Relaxed crystal structures

CaSiO3 (C2/c), relaxed in PBE0:
{"group": "C2/c", "cell": {"a": 6.848, "b": 11.885, "c": 19.611, "beta": 90.7}, "sites": [["Ca", "4a", 0, 0, 0], ["Ca", "4e", 0, 0.0058, 0.25], ["Ca", "4e", 0, 0.3281, 0.25], ["Ca", "4e", 0, 0.6566, 0.25], ["Ca", "8f", 0.0133, 0.3358, 0.5004], ["Si", "8f", 0.0924, 0.1706, 0.6279], ["Si", "8f", 0.2019, 0.2031, 0.1222], ["Si", "8f", 0.2075, 0.461, 0.1249], ["O", "8f", 0.0519, 0.0581, 0.8736], ["O", "8f", 0.0568, 0.2811, 0.8748], ["O", "8f", 0.1106, 0.3328, 0.1234], ["O", "8f", 0.1457, 0.1499, 0.1934], ["O", "8f", 0.1519, 0.1546, 0.0483], ["O", "8f", 0.1555, 0.4881, 0.6972], ["O", "8f", 0.1591, 0.4853, 0.5527], ["O", "8f", 0.1914, 0.1727, 0.7018], ["O", "8f", 0.1992, 0.1705, 0.5566]]}

Ca3ZrTi2Si3O15 (C2/c), relaxed in PBE0:
{"group": "C2/c", "cell": {"a": 6.637, "b": 8.761, "c": 21.527, "beta": 113.6}, "sites": [["Ca", "4e", 0, 0.6736, 0.25], ["Ca", "8f", 0.0067, 0.333, 0.0932], ["Zr", "4a", 0, 0, 0], ["Ti", "8f", 0.0035, 0.0014, 0.1684], ["Si", "4e", 0, 0.3214, 0.25], ["Si", "8f", 0.0112, 0.6808, 0.0879], ["O", "4e", 0, 0.9322, 0.25], ["O", "8f", 0.9962, 0.0775, 0.088], ["O", "8f", 0.1022, 0.2149, 0.2072], ["O", "8f", 0.1114, 0.215, 0.5444], ["O", "8f", 0.0931, 0.2098, 0.8701], ["O", "8f", 0.1835, 0.4375, 0.302], ["O", "8f", 0.1918, 0.434, 0.6412], ["O", "8f", 0.1709, 0.4348, 0.9636]]}

Ca4ZrTi3Si4O20 (P-1), relaxed in PBE0:
{"group": "P-1", "cell": {"a": 5.438, "b": 5.518, "c": 14.294, "alpha": 104.37, "beta": 103.54, "gamma": 105.81}, "sites": [["Ca", "2i", 0.671, 0.3394, 0.1468], ["Ca", "2i", 0.3347, 0.6799, 0.374], ["Zr", "1a", 0, 0, 0], ["Ti", "2i", 0.0043, 0.0067, 0.2542], ["Ti", "1b", 0, 0, 0.5], ["Si", "2i", 0.3288, 0.6915, 0.1325], ["Si", "2i", 0.6851, 0.3252, 0.3794], ["O", "2i", 0.918, 0.0736, 0.1334], ["O", "2i", 0.0732, 0.9366, 0.3774], ["O", "2i", 0.6751, 0.1056, 0.9326], ["O", "2i", 0.8984, 0.3214, 0.3153], ["O", "2i", 0.1103, 0.6943, 0.1951], ["O", "2i", 0.6927, 0.1229, 0.4456], ["O", "2i", 0.7325, 0.6065, 0.9433], ["O", "2i", 0.7462, 0.6268, 0.4532], ["O", "2i", 0.3863, 0.2503, 0.2974], ["O", "2i", 0.6233, 0.7625, 0.2159]]}

Ca4HfTi3Si4O20 (P-1), relaxed in PBE0:
{"group": "P-1", "cell": {"a": 5.44, "b": 5.512, "c": 14.283, "alpha": 104.37, "beta": 103.63, "gamma": 105.77}, "sites": [["Ca", "2i", 0.6708, 0.3387, 0.1461], ["Ca", "2i", 0.3341, 0.6794, 0.3742], ["Hf", "1a", 0, 0, 0], ["Ti", "2i", 0.0033, 0.0061, 0.2538], ["Ti", "1b", 0, 0, 0.5], ["Si", "2i", 0.3273, 0.6903, 0.1319], ["Si", "2i", 0.6844, 0.3248, 0.3791], ["O", "2i", 0.9173, 0.0727, 0.1329], ["O", "2i", 0.0723, 0.9358, 0.3772], ["O", "2i", 0.6773, 0.1068, 0.9335], ["O", "2i", 0.8972, 0.3207, 0.3149], ["O", "2i", 0.1096, 0.6934, 0.1946], ["O", "2i", 0.6923, 0.1223, 0.4455], ["O", "2i", 0.7339, 0.6082, 0.9439], ["O", "2i", 0.7462, 0.6265, 0.4533], ["O", "2i", 0.3853, 0.25, 0.2972], ["O", "2i", 0.6224, 0.7618, 0.2151]]}

SrTiSiO5 (C2/c), relaxed in PBE0:
{"group": "C2/c", "cell": {"a": 6.709, "b": 8.892, "c": 7.11, "beta": 113.84}, "sites": [["Sr", "4e", 0, 0.3306, 0.25], ["Ti", "4a", 0, 0, 0], ["Si", "4e", 0, 0.6854, 0.25], ["O", "4e", 0, 0.06, 0.25], ["O", "8f", 0.0913, 0.2091, 0.6124], ["O", "8f", 0.1901, 0.427, 0.9025]]}

Ca4ZrTi3Si4O20 (P-1), relaxed in PBE0:
{"group": "P-1", "cell": {"a": 7.871, "b": 7.853, "c": 6.633, "alpha": 93.51, "beta": 92.76, "gamma": 67.58}, "sites": [["Ca", "2i", 0.8037, 0.4711, 0.1434], ["Ca", "2i", 0.6979, 0.046, 0.3786], ["Zr", "1a", 0, 0, 0], ["Ti", "2i", 0.2509, 0.2553, 0.2498], ["Ti", "1h", 0.5, 0.5, 0.5], ["Si", "2i", 0.449, 0.8061, 0.1267], ["Si", "2i", 0.0564, 0.6928, 0.38], ["O", "2i", 0.0543, 0.2106, 0.1345], ["O", "2i", 0.4451, 0.3093, 0.3695], ["O", "2i", 0.7184, 0.1587, 0.0401], ["O", "2i", 0.1017, 0.5242, 0.2075], ["O", "2i", 0.4037, 0.983, 0.2904], ["O", "2i", 0.23, 0.6537, 0.5409], ["O", "2i", 0.5105, 0.3842, 0.7595], ["O", "2i", 0.012, 0.8905, 0.2815], ["O", "2i", 0.8607, 0.7206, 0.4801], ["O", "2i", 0.6432, 0.7708, 0.0207]]}

Ca2ScNbSi2O10 (P-1), relaxed in PBE0:
{"group": "P-1", "cell": {"a": 5.515, "b": 5.525, "c": 7.287, "alpha": 103.9, "beta": 103.63, "gamma": 106.06}, "sites": [["Ca", "2i", 0.6584, 0.3286, 0.2949], ["Nb", "1a", 0, 0, 0], ["Sc", "1b", 0, 0, 0.5], ["Si", "2i", 0.3087, 0.6741, 0.2582], ["O", "2i", 0.899, 0.0632, 0.2321], ["O", "2i", 0.9086, 0.3375, 0.624], ["O", "2i", 0.7018, 0.1145, 0.8655], ["O", "2i", 0.7441, 0.6209, 0.8957], ["O", "2i", 0.4025, 0.2527, 0.5784]]}

Ca4HfTi3Si4O20 (P-1), relaxed in PBE0:
{"group": "P-1", "cell": {"a": 5.453, "b": 11.021, "c": 7.128, "alpha": 104.37, "beta": 103.85, "gamma": 105.66}, "sites": [["Ca", "2i", 0.6695, 0.1685, 0.2792], ["Ca", "2i", 0.6715, 0.6626, 0.2518], ["Hf", "1a", 0, 0, 0], ["Ti", "1b", 0, 0, 0.5], ["Ti", "1c", 0, 0.5, 0], ["Ti", "1g", 0, 0.5, 0.5], ["Si", "2i", 0.3209, 0.345, 0.254], ["Si", "2i", 0.3234, 0.8379, 0.2501], ["O", "2i", 0.917, 0.0378, 0.262], ["O", "2i", 0.9296, 0.5322, 0.2495], ["O", "2i", 0.8908, 0.1569, 0.6236], ["O", "2i", 0.8921, 0.6556, 0.6174], ["O", "2i", 0.6778, 0.0589, 0.8786], ["O", "2i", 0.691, 0.5565, 0.8836], ["O", "2i", 0.7471, 0.3133, 0.9021], ["O", "2i", 0.7355, 0.8041, 0.8971], ["O", "2i", 0.3801, 0.1276, 0.5853], ["O", "2i", 0.3794, 0.6179, 0.5842]]}

Ca4HfTi3Si4O20 (P-1), relaxed in PBE0:
{"group": "P-1", "cell": {"a": 5.451, "b": 7.86, "c": 10.026, "alpha": 74.92, "beta": 91.24, "gamma": 114.02}, "sites": [["Ca", "2i", 0.6696, 0.3104, 0.9741], ["Ca", "2i", 0.3285, 0.2129, 0.539], ["Hf", "1a", 0, 0, 0], ["Ti", "2i", 0.0014, 0.2479, 0.254], ["Ti", "1g", 0, 0.5, 0.5], ["Si", "2i", 0.3247, 0.9666, 0.2892], ["Si", "2i", 0.6806, 0.5313, 0.2196], ["O", "2i", 0.9263, 0.1744, 0.093], ["O", "2i", 0.079, 0.349, 0.4066], ["O", "2i", 0.6793, 0.9958, 0.8787], ["O", "2i", 0.8966, 0.4697, 0.1564], ["O", "2i", 0.1142, 0.0371, 0.3493], ["O", "2i", 0.6889, 0.4983, 0.387], ["O", "2i", 0.7334, 0.7558, 0.1471], ["O", "2i", 0.7498, 0.2609, 0.6356], ["O", "2i", 0.3857, 0.4104, 0.172], ["O", "2i", 0.6259, 0.0798, 0.3337]]}

Ca4ZrTi3Si4O20 (P-1), relaxed in PBE0:
{"group": "P-1", "cell": {"a": 5.45, "b": 7.866, "c": 10.032, "alpha": 74.96, "beta": 91.15, "gamma": 113.99}, "sites": [["Ca", "2i", 0.6692, 0.311, 0.9746], ["Ca", "2i", 0.3281, 0.2132, 0.5397], ["Zr", "1a", 0, 0, 0], ["Ti", "2i", 0.0024, 0.248, 0.2543], ["Ti", "1g", 0, 0.5, 0.5], ["Si", "2i", 0.3258, 0.9667, 0.2895], ["Si", "2i", 0.6807, 0.5308, 0.22], ["O", "2i", 0.9275, 0.1754, 0.0927], ["O", "2i", 0.0803, 0.3498, 0.4062], ["O", "2i", 0.6774, 0.9957, 0.8782], ["O", "2i", 0.8977, 0.4698, 0.1568], ["O", "2i", 0.1152, 0.0375, 0.3494], ["O", "2i", 0.6888, 0.4977, 0.3873], ["O", "2i", 0.7322, 0.755, 0.1482], ["O", "2i", 0.7499, 0.2606, 0.635], ["O", "2i", 0.3866, 0.4098, 0.1718], ["O", "2i", 0.6271, 0.0795, 0.3338]]}
